Relaxed surfaces of CrOs2Ir4 (P63/mmc)

Miller indices refer to the conventional cell with roughly a = 2.7 Å, c = 30.4 Å. A slab's termination, or an adsorbate's site, needn't be the most stable one. Unless it was free, the lattice is the bulk crystal's, which may come from another functional.

A (0001) slab (4 Cr, 16 Ir and 8 Os atoms), relaxed in r2SCAN with the first 20 atoms held:
28
Lattice="2.7273 0 0 0 4.7129 0 0 0 42.6189" pbc="T T F"
Ir 0 1.565 11.405
Ir 1.364 3.921 11.405
Os 1.364 2.352 13.602
Os 0 4.709 13.602
Ir 0 1.566 15.761
Ir 1.364 3.923 15.761
Ir 1.364 0.79 18.052
Ir 0 3.147 18.052
Os 0 0.004 20.211
Os 1.364 2.361 20.211
Ir 1.364 0.792 22.408
Ir 0 3.148 22.408
Cr 0 0.016 24.515
Cr 1.364 2.373 24.515
Ir 1.364 0.792 26.623
Ir 0 3.148 26.623
Os 0 0.004 28.82
Os 1.364 2.361 28.82
Ir 1.364 0.79 30.979
Ir 0 3.147 30.979
Ir 0 1.564 7.289
Ir 1.364 3.92 7.289
Cr 1.364 2.335 9.292
Cr 0 4.692 9.292
Ir 0 1.567 33.278
Ir 1.364 3.924 33.278
Os 1.364 2.353 35.384
Os 0 4.71 35.384

A (0001) slab with H added as an adsorbate (8 Cr, 1 H, 32 Ir and 16 Os atoms), relaxed in r2SCAN with the first 48 atoms held:
57
Lattice="2.7273 4.7129 0 -2.7273 4.7129 0 0 0 42.6189" pbc="T T F"
Ir 0 1.564 6.039
Ir -1.364 3.92 6.039
Ir 1.364 3.92 6.039
Ir 0 6.277 6.039
Cr 0 4.692 8.042
Cr -1.364 7.048 8.042
Cr 1.364 7.048 8.042
Cr 0 9.405 8.042
Ir 0 1.565 10.155
Ir -1.364 3.921 10.155
Ir 1.364 3.921 10.155
Ir 0 6.278 10.155
Os 0 4.709 12.352
Os -1.364 7.065 12.352
Os 1.364 7.065 12.352
Os 0 9.422 12.352
Ir 0 1.566 14.511
Ir -1.364 3.923 14.511
Ir 1.364 3.923 14.511
Ir 0 6.279 14.511
Ir 0 3.147 16.802
Ir -1.364 5.503 16.802
Ir 1.364 5.503 16.802
Ir 0 7.859 16.802
Os 0 0.004 18.961
Os -1.364 2.361 18.961
Os 1.364 2.361 18.961
Os 0 4.717 18.961
Ir 0 3.148 21.158
Ir -1.364 5.505 21.158
Ir 1.364 5.505 21.158
Ir 0 7.861 21.158
Cr 0 0.016 23.265
Cr -1.364 2.373 23.265
Cr 1.364 2.373 23.265
Cr 0 4.729 23.265
Ir 0 3.148 25.373
Ir -1.364 5.505 25.373
Ir 1.364 5.505 25.373
Ir 0 7.861 25.373
Os 0 0.004 27.57
Os -1.364 2.361 27.57
Os 1.364 2.361 27.57
Os 0 4.717 27.57
Ir 0 3.147 29.729
Ir -1.364 5.503 29.729
Ir 1.364 5.503 29.729
Ir 0 7.859 29.729
Ir 0 1.572 32.022
Ir -1.364 3.929 32.022
Ir 1.364 3.928 32.025
Ir 0 6.285 32.022
Os -1.364 2.358 34.128
Os 1.364 2.385 34.149
Os 0.024 4.702 34.149
Os 2.703 4.702 34.149
H -1.364 5.498 35.224

A (0001) slab with H added as an adsorbate (8 Cr, 1 H, 32 Ir and 16 Os atoms), relaxed in r2SCAN with the first 48 atoms held:
57
Lattice="2.7273 4.7129 0 -2.7273 4.7129 0 0 0 42.6189" pbc="T T F"
Ir 0 1.564 6.039
Ir -1.364 3.92 6.039
Ir 1.364 3.92 6.039
Ir 0 6.277 6.039
Cr 0 4.692 8.042
Cr -1.364 7.048 8.042
Cr 1.364 7.048 8.042
Cr 0 9.405 8.042
Ir 0 1.565 10.155
Ir -1.364 3.921 10.155
Ir 1.364 3.921 10.155
Ir 0 6.278 10.155
Os 0 4.709 12.352
Os -1.364 7.065 12.352
Os 1.364 7.065 12.352
Os 0 9.422 12.352
Ir 0 1.566 14.511
Ir -1.364 3.923 14.511
Ir 1.364 3.923 14.511
Ir 0 6.279 14.511
Ir 0 3.147 16.802
Ir -1.364 5.503 16.802
Ir 1.364 5.503 16.802
Ir 0 7.859 16.802
Os 0 0.004 18.961
Os -1.364 2.361 18.961
Os 1.364 2.361 18.961
Os 0 4.717 18.961
Ir 0 3.148 21.158
Ir -1.364 5.505 21.158
Ir 1.364 5.505 21.158
Ir 0 7.861 21.158
Cr 0 0.016 23.265
Cr -1.364 2.373 23.265
Cr 1.364 2.373 23.265
Cr 0 4.729 23.265
Ir 0 3.148 25.373
Ir -1.364 5.505 25.373
Ir 1.364 5.505 25.373
Ir 0 7.861 25.373
Os 0 0.004 27.57
Os -1.364 2.361 27.57
Os 1.364 2.361 27.57
Os 0 4.717 27.57
Ir 0 3.147 29.729
Ir -1.364 5.503 29.729
Ir 1.364 5.503 29.729
Ir 0 7.859 29.729
Ir 0.003 1.572 32.019
Ir -1.364 3.927 32.024
Ir 1.364 3.924 32.018
Ir -0.003 6.285 32.019
Os 1.364 2.356 34.119
Os 0.038 4.734 34.154
Os 2.689 4.734 34.154
Os 1.364 7.027 34.154
H -1.364 3.929 35.176

A (0001) slab with H added as an adsorbate (8 Cr, 1 H, 32 Ir and 16 Os atoms), relaxed in r2SCAN with the first 48 atoms held:
57
Lattice="2.7273 4.7129 0 -2.7273 4.7129 0 0 0 42.6189" pbc="T T F"
Ir 0 1.564 6.039
Ir -1.364 3.92 6.039
Ir 1.364 3.92 6.039
Ir 0 6.277 6.039
Cr 0 4.692 8.042
Cr -1.364 7.048 8.042
Cr 1.364 7.048 8.042
Cr 0 9.405 8.042
Ir 0 1.565 10.155
Ir -1.364 3.921 10.155
Ir 1.364 3.921 10.155
Ir 0 6.278 10.155
Os 0 4.709 12.352
Os -1.364 7.065 12.352
Os 1.364 7.065 12.352
Os 0 9.422 12.352
Ir 0 1.566 14.511
Ir -1.364 3.923 14.511
Ir 1.364 3.923 14.511
Ir 0 6.279 14.511
Ir 0 3.147 16.802
Ir -1.364 5.503 16.802
Ir 1.364 5.503 16.802
Ir 0 7.859 16.802
Os 0 0.004 18.961
Os -1.364 2.361 18.961
Os 1.364 2.361 18.961
Os 0 4.717 18.961
Ir 0 3.148 21.158
Ir -1.364 5.505 21.158
Ir 1.364 5.505 21.158
Ir 0 7.861 21.158
Cr 0 0.016 23.265
Cr -1.364 2.373 23.265
Cr 1.364 2.373 23.265
Cr 0 4.729 23.265
Ir 0 3.148 25.373
Ir -1.364 5.505 25.373
Ir 1.364 5.505 25.373
Ir 0 7.861 25.373
Os 0 0.004 27.57
Os -1.364 2.361 27.57
Os 1.364 2.361 27.57
Os 0 4.717 27.57
Ir 0 3.147 29.729
Ir -1.364 5.503 29.729
Ir 1.364 5.503 29.729
Ir 0 7.859 29.729
Ir 0 1.573 32.017
Ir -1.363 3.93 32.036
Ir 1.363 3.93 32.036
Ir 0 6.285 32.036
Os 0 0.002 34.132
Os -1.363 2.359 34.131
Os 1.363 2.359 34.131
Os 0 4.716 34.206
H 0 4.712 35.839

A (0001) slab with O added as an adsorbate (8 Cr, 32 Ir, 1 O and 16 Os atoms, net moment 0.2 μB), relaxed in r2SCAN with the first 48 atoms held:
57
Lattice="2.7273 4.7129 0 -2.7273 4.7129 0 0 0 42.6189" pbc="T T F"
Ir 0 1.564 6.039
Ir -1.364 3.92 6.039
Ir 1.364 3.92 6.039
Ir 0 6.277 6.039
Cr 0 4.692 8.042
Cr -1.364 7.048 8.042
Cr 1.364 7.048 8.042
Cr 0 9.405 8.042
Ir 0 1.565 10.155
Ir -1.364 3.921 10.155
Ir 1.364 3.921 10.155
Ir 0 6.278 10.155
Os 0 4.709 12.352
Os -1.364 7.065 12.352
Os 1.364 7.065 12.352
Os 0 9.422 12.352
Ir 0 1.566 14.511
Ir -1.364 3.923 14.511
Ir 1.364 3.923 14.511
Ir 0 6.279 14.511
Ir 0 3.147 16.802
Ir -1.364 5.503 16.802
Ir 1.364 5.503 16.802
Ir 0 7.859 16.802
Os 0 0.004 18.961
Os -1.364 2.361 18.961
Os 1.364 2.361 18.961
Os 0 4.717 18.961
Ir 0 3.148 21.158
Ir -1.364 5.505 21.158
Ir 1.364 5.505 21.158
Ir 0 7.861 21.158
Cr 0 0.016 23.265
Cr -1.364 2.373 23.265
Cr 1.364 2.373 23.265
Cr 0 4.729 23.265
Ir 0 3.148 25.373
Ir -1.364 5.505 25.373
Ir 1.364 5.505 25.373
Ir 0 7.861 25.373
Os 0 0.004 27.57
Os -1.364 2.361 27.57
Os 1.364 2.361 27.57
Os 0 4.717 27.57
Ir 0 3.147 29.729
Ir -1.364 5.503 29.729
Ir 1.364 5.503 29.729
Ir 0 7.859 29.729
Ir -0.001 1.569 32.029
Ir -1.367 3.93 32.03
Ir 1.365 3.93 32.03
Ir 0 6.285 31.999
Os 2.725 4.713 34.095
Os -1.278 2.407 34.179
Os 1.274 2.408 34.18
Os -0.001 4.618 34.178
O -0.002 6.289 35.342

A (0001) slab with O added as an adsorbate (8 Cr, 32 Ir, 1 O and 16 Os atoms, net moment 0.1 μB), relaxed in r2SCAN with the first 48 atoms held:
57
Lattice="2.7273 4.7129 0 -2.7273 4.7129 0 0 0 42.6189" pbc="T T F"
Ir 0 1.564 6.039
Ir -1.364 3.92 6.039
Ir 1.364 3.92 6.039
Ir 0 6.277 6.039
Cr 0 4.692 8.042
Cr -1.364 7.048 8.042
Cr 1.364 7.048 8.042
Cr 0 9.405 8.042
Ir 0 1.565 10.155
Ir -1.364 3.921 10.155
Ir 1.364 3.921 10.155
Ir 0 6.278 10.155
Os 0 4.709 12.352
Os -1.364 7.065 12.352
Os 1.364 7.065 12.352
Os 0 9.422 12.352
Ir 0 1.566 14.511
Ir -1.364 3.923 14.511
Ir 1.364 3.923 14.511
Ir 0 6.279 14.511
Ir 0 3.147 16.802
Ir -1.364 5.503 16.802
Ir 1.364 5.503 16.802
Ir 0 7.859 16.802
Os 0 0.004 18.961
Os -1.364 2.361 18.961
Os 1.364 2.361 18.961
Os 0 4.717 18.961
Ir 0 3.148 21.158
Ir -1.364 5.505 21.158
Ir 1.364 5.505 21.158
Ir 0 7.861 21.158
Cr 0 0.016 23.265
Cr -1.364 2.373 23.265
Cr 1.364 2.373 23.265
Cr 0 4.729 23.265
Ir 0 3.148 25.373
Ir -1.364 5.505 25.373
Ir 1.364 5.505 25.373
Ir 0 7.861 25.373
Os 0 0.004 27.57
Os -1.364 2.361 27.57
Os 1.364 2.361 27.57
Os 0 4.717 27.57
Ir 0 3.147 29.729
Ir -1.364 5.503 29.729
Ir 1.364 5.503 29.729
Ir 0 7.859 29.729
Ir 0 1.574 32.03
Ir -1.363 3.929 32.031
Ir 1.363 3.929 32.031
Ir 0 6.285 32.01
Os 0 0.003 34.123
Os 0 4.836 34.189
Os -1.255 7.011 34.189
Os 1.255 7.011 34.189
O 0 3.142 35.309
